Relaxed structures: P63/mmc Ti(10-10) on P-3m1 BaMg2Sb2(10-11)

6 cells of Ti(10-10) on 2 of BaMg2Sb2(10-11), with [0001] along [1-210]; the film is strained by +4.0% and +3.0% in the plane and −2.9% along its normal. The learned potential PET-MAD placed the film on the substrate, for up to three pairs of terminations. DFT then relaxed up to 6 Å on each side of the interface, with the rest of the substrate held and the rest of the film rigid, and the same atoms of each slab alone.

The interface (Ba12Mg24Sb24Ti60), relaxed in r2SCAN+rVV10:
120
Lattice="4.7759 0 0 0 18.277 0 0 0 46.08" pbc="T T F"
Mg 2.39 4.942 7.137
Mg 0.002 14.08 7.137
Sb 0.003 6.345 7.494
Sb 2.391 15.484 7.494
Ba 2.39 8.935 7.72
Ba 0.003 18.073 7.72
Sb 2.39 2.319 7.971
Sb 0.002 11.457 7.971
Mg 0.003 3.673 8.873
Mg 2.391 12.811 8.873
Mg 0.003 6.783 10.361
Mg 2.391 15.921 10.361
Sb 2.388 8.212 11.172
Sb 0 17.351 11.172
Ba 2.388 1.651 11.439
Ba 0 10.789 11.439
Sb 0 4.226 11.679
Sb 2.388 13.364 11.679
Mg 2.388 5.632 12.511
Mg 0 14.771 12.511
Mg 2.388 8.68 14.056
Mg 0 17.818 14.056
Sb 2.388 0.948 14.888
Sb 0 10.086 14.888
Ba 0 3.523 15.128
Ba 2.388 12.661 15.128
Sb 2.388 6.098 15.367
Sb 0 15.236 15.367
Mg 0 7.504 16.199
Mg 2.388 16.642 16.199
Mg 2.388 1.413 17.744
Mg 0 10.552 17.744
Sb 0 2.82 18.577
Sb 2.388 11.958 18.577
Ba 2.388 5.395 18.816
Ba 0 14.533 18.816
Sb 0 7.97 19.055
Sb 2.388 17.108 19.055
Mg 0 0.237 19.887
Mg 2.388 9.376 19.887
Mg 0 3.285 21.433
Mg 2.388 12.424 21.433
Sb 2.388 4.692 22.265
Sb 0 13.83 22.265
Ba 2.388 16.402 22.393
Sb 0 0.677 22.621
Ba 4.771 7.266 22.638
Sb 2.382 9.865 22.82
Mg 2.389 2.028 23.341
Mg 4.768 11.293 23.67
Mg 4.759 14.431 25.037
Mg 2.386 5.032 25.293
Sb 2.382 15.858 25.737
Ba 0 18.134 25.958
Sb 2.386 2.202 26.137
Ba 2.333 9.198 26.305
Sb 4.761 6.451 26.531
Sb 4.743 11.855 26.729
Mg 2.36 13.332 26.673
Mg 0.001 3.563 26.895
Ti 2.419 0.096 28.634
Ti 2.378 5.921 28.556
Ti 2.414 15.634 28.561
Ti 2.394 3.165 28.756
Ti 4.729 7.58 29.233
Ti 2.258 12.157 29.191
Ti 0.017 13.943 29.155
Ti 0.062 1.646 29.448
Ti 0.025 4.75 29.416
Ti 4.661 10.562 29.353
Ti 0.04 16.92 29.402
Ti 2.259 9.145 29.554
Ti 2.57 13.976 30.994
Ti 2.468 1.515 31.097
Ti 2.474 4.528 31.094
Ti 2.558 7.302 31.093
Ti 2.469 16.887 31.076
Ti 2.709 10.826 31.35
Ti 0.235 12.373 31.489
Ti 0.16 9.048 31.629
Ti 0.093 3.073 31.75
Ti 0.086 0.071 31.811
Ti 0.102 6.03 31.823
Ti 0.103 15.36 31.757
Ti 2.48 0.024 33.507
Ti 2.48 3.07 33.507
Ti 2.48 6.116 33.507
Ti 2.48 9.162 33.507
Ti 2.48 12.209 33.507
Ti 2.48 15.255 33.507
Ti 0.094 1.552 34.252
Ti 0.093 4.598 34.252
Ti 0.093 7.644 34.252
Ti 0.093 10.69 34.252
Ti 0.093 13.736 34.252
Ti 0.093 16.782 34.252
Ti 2.469 1.544 35.988
Ti 2.469 4.59 35.988
Ti 2.469 7.636 35.988
Ti 2.469 10.683 35.988
Ti 2.469 13.729 35.988
Ti 2.469 16.775 35.988
Ti 0.086 0.025 36.698
Ti 0.086 3.071 36.698
Ti 0.086 6.117 36.698
Ti 0.086 9.163 36.698
Ti 0.086 12.209 36.698
Ti 0.086 15.256 36.698
Ti 2.472 0.012 38.306
Ti 2.472 3.058 38.306
Ti 2.472 6.104 38.306
Ti 2.472 9.15 38.306
Ti 2.472 12.196 38.306
Ti 2.472 15.242 38.306
Ti 0.08 1.54 39.002
Ti 0.08 4.587 39.002
Ti 0.08 7.633 39.002
Ti 0.08 10.679 39.002
Ti 0.08 13.725 39.002
Ti 0.08 16.771 39.002

The strained slab of P63/mmc Ti(10-10) alone (Ti60), relaxed in r2SCAN+rVV10:
60
Lattice="4.7759 0 0 0 18.277 0 0 0 24" pbc="T T F"
Ti 2.456 3.023 6.801
Ti 2.456 6.069 6.801
Ti 2.456 9.115 6.801
Ti 2.456 12.162 6.801
Ti 2.456 15.208 6.801
Ti 2.456 18.254 6.801
Ti 0.072 1.5 7.515
Ti 0.072 4.547 7.515
Ti 0.072 7.593 7.515
Ti 0.072 10.639 7.515
Ti 0.072 13.685 7.515
Ti 0.072 16.731 7.515
Ti 2.462 1.499 9.152
Ti 2.462 4.545 9.152
Ti 2.462 7.591 9.152
Ti 2.462 10.637 9.152
Ti 2.462 13.684 9.152
Ti 2.462 16.73 9.152
Ti 0.075 3.024 9.883
Ti 0.075 6.07 9.883
Ti 0.075 9.116 9.883
Ti 0.075 12.162 9.883
Ti 0.075 15.208 9.883
Ti 0.075 18.254 9.883
Ti 2.465 3.019 11.623
Ti 2.465 6.066 11.623
Ti 2.465 9.112 11.623
Ti 2.465 12.158 11.623
Ti 2.465 15.204 11.623
Ti 2.465 18.25 11.623
Ti 0.079 1.501 12.368
Ti 0.079 4.547 12.368
Ti 0.079 7.593 12.368
Ti 0.079 10.639 12.368
Ti 0.079 13.685 12.368
Ti 0.079 16.732 12.368
Ti 2.455 1.493 14.104
Ti 2.455 4.54 14.104
Ti 2.455 7.586 14.104
Ti 2.455 10.632 14.104
Ti 2.455 13.678 14.104
Ti 2.455 16.724 14.104
Ti 0.072 3.02 14.814
Ti 0.072 6.066 14.814
Ti 0.072 9.112 14.814
Ti 0.072 12.159 14.814
Ti 0.072 15.205 14.814
Ti 0.072 18.251 14.814
Ti 2.457 3.007 16.423
Ti 2.457 6.053 16.423
Ti 2.457 9.099 16.423
Ti 2.457 12.146 16.423
Ti 2.457 15.192 16.423
Ti 2.457 18.238 16.423
Ti 0.066 1.489 17.119
Ti 0.066 4.536 17.119
Ti 0.066 7.582 17.119
Ti 0.066 10.628 17.119
Ti 0.066 13.674 17.119
Ti 0.066 16.72 17.119
